Relaxed structures: Nb4InTe4Se4

Films of Nb4InTe4Se4 with (001) faces were cut to different thicknesses. Each has the bulk's composition, and bare surfaces. Indices refer to the conventional cell of the ordered crystal (F-43m). The in-plane lattice was held at the bulk's, and all atoms relaxed.

The (001) surface of Nb4InTe4Se4 (F-43m), 5.5 Å film, relaxed in r2SCAN:
13
Lattice="7.9054 0 0 0 7.9054 0 0 0 16.1149" pbc="T T F"
Te 3.953 1.658 6.415
Te 3.953 6.248 6.415
Se 0 1.945 6.524
Se 0 5.961 6.524
Nb 1.607 0 7.122
Nb 6.298 0 7.122
In 3.953 3.953 8.057
Nb 0 1.607 8.993
Nb 0 6.298 8.993
Se 1.945 0 9.591
Se 5.961 0 9.591
Te 1.658 3.953 9.7
Te 6.248 3.953 9.7

The (001) surface of Nb4InTe4Se4 (F-43m), 5.5 Å film, relaxed in PBEsol:
13
Lattice="7.8006 0 0 0 7.8006 0 0 0 16.1149" pbc="T T F"
Te 3.9 1.624 6.415
Te 3.9 6.176 6.415
Se 0 1.956 6.551
Se 0 5.844 6.551
Nb 1.582 0 7.112
Nb 6.218 0 7.112
In 3.9 3.9 8.057
Nb 0 1.582 9.003
Nb 0 6.218 9.003
Se 1.956 0 9.564
Se 5.844 0 9.564
Te 1.624 3.9 9.7
Te 6.176 3.9 9.7

The (001) surface of Nb4InTe4Se4 (F-43m), 11.0 Å film, relaxed in r2SCAN:
26
Lattice="7.9054 0 0 0 7.9054 0 0 0 21.6308" pbc="T T F"
Te 3.953 1.644 6.287
Te 3.953 6.261 6.287
Se 0 1.875 6.669
Se 0 6.031 6.669
Nb 1.673 0 7.204
Nb 6.232 0 7.204
In 3.953 3.953 7.831
Nb 0 1.482 9.222
Nb 0 6.424 9.222
Te 1.751 3.953 9.523
Te 6.154 3.953 9.523
Se 2.062 0 9.635
Se 5.843 0 9.635
Se 3.953 1.89 11.996
Se 3.953 6.015 11.996
Te 0 2.201 12.108
Te 0 5.704 12.108
Nb 2.471 3.953 12.409
Nb 5.434 3.953 12.409
In 0 0 13.8
Nb 3.953 2.279 14.427
Nb 3.953 5.626 14.427
Se 2.078 3.953 14.962
Se 5.827 3.953 14.962
Te 2.308 0 15.343
Te 5.597 0 15.343

The (001) surface of Nb4InTe4Se4 (F-43m), 11.0 Å film, relaxed in PBEsol:
26
Lattice="7.8006 0 0 0 7.8006 0 0 0 21.6308" pbc="T T F"
Te 3.9 1.604 6.323
Te 3.9 6.197 6.323
Se 0 1.887 6.727
Se 0 5.914 6.727
Nb 1.645 0 7.245
Nb 6.156 0 7.245
In 3.9 3.9 7.85
Nb 0 1.477 9.253
Nb 0 6.324 9.253
Te 1.713 3.9 9.547
Te 6.088 3.9 9.547
Se 2.054 0 9.669
Se 5.746 0 9.669
Se 3.9 1.846 11.962
Se 3.9 5.955 11.962
Te 0 2.188 12.084
Te 0 5.613 12.084
Nb 2.424 3.9 12.378
Nb 5.377 3.9 12.378
In 0 0 13.781
Nb 3.9 2.255 14.386
Nb 3.9 5.545 14.386
Se 2.013 3.9 14.904
Se 5.787 3.9 14.904
Te 2.296 0 15.308
Te 5.504 0 15.308

The (001) surface of Nb4InTe4Se4 (F-43m), 16.5 Å film, relaxed in r2SCAN:
39
Lattice="7.9054 0 0 0 7.9054 0 0 0 27.1467" pbc="T T F"
Te 3.953 1.649 6.256
Te 3.953 6.256 6.256
Se 0 1.851 6.615
Se 0 6.054 6.615
Nb 1.688 0 7.189
Nb 6.217 0 7.189
In 3.953 3.953 7.8
Nb 0 1.461 9.167
Nb 0 6.444 9.167
Te 1.768 3.953 9.512
Te 6.138 3.953 9.512
Se 2.078 0 9.623
Se 5.827 0 9.623
Te 0 2.239 12.032
Te 0 5.667 12.032
Se 3.953 1.943 12.165
Se 3.953 5.963 12.165
Nb 2.418 3.953 12.464
Nb 5.487 3.953 12.464
In 0 0 13.573
Nb 3.953 2.418 14.683
Nb 3.953 5.487 14.683
Se 1.943 3.953 14.982
Se 5.963 3.953 14.982
Te 2.239 0 15.115
Te 5.667 0 15.115
Se 0 2.078 17.524
Se 0 5.827 17.524
Te 3.953 1.768 17.635
Te 3.953 6.138 17.635
Nb 1.461 0 17.979
Nb 6.444 0 17.979
In 3.953 3.953 19.347
Nb 0 1.688 19.958
Nb 0 6.217 19.958
Se 1.851 0 20.531
Se 6.054 0 20.531
Te 1.649 3.953 20.891
Te 6.256 3.953 20.891

The (001) surface of Nb4InTe4Se4 (F-43m), 16.5 Å film, relaxed in PBEsol:
39
Lattice="7.8006 0 0 0 7.8006 0 0 0 27.1467" pbc="T T F"
Te 3.9 1.606 6.325
Te 3.9 6.194 6.325
Se 0 1.87 6.715
Se 0 5.93 6.715
Nb 1.657 0 7.262
Nb 6.143 0 7.262
In 3.9 3.9 7.852
Nb 0 1.467 9.239
Nb 0 6.333 9.239
Te 1.732 3.9 9.573
Te 6.069 3.9 9.573
Se 2.064 0 9.688
Se 5.737 0 9.688
Te 0 2.228 12.045
Te 0 5.572 12.045
Se 3.9 1.889 12.164
Se 3.9 5.912 12.164
Nb 2.386 3.9 12.479
Nb 5.414 3.9 12.479
In 0 0 13.573
Nb 3.9 2.386 14.667
Nb 3.9 5.414 14.667
Se 1.889 3.9 14.983
Se 5.912 3.9 14.983
Te 2.228 0 15.102
Te 5.572 0 15.102
Se 0 2.064 17.458
Se 0 5.737 17.458
Te 3.9 1.732 17.573
Te 3.9 6.069 17.573
Nb 1.467 0 17.907
Nb 6.333 0 17.907
In 3.9 3.9 19.294
Nb 0 1.657 19.885
Nb 0 6.143 19.885
Se 1.87 0 20.432
Se 5.93 0 20.432
Te 1.606 3.9 20.822
Te 6.194 3.9 20.822
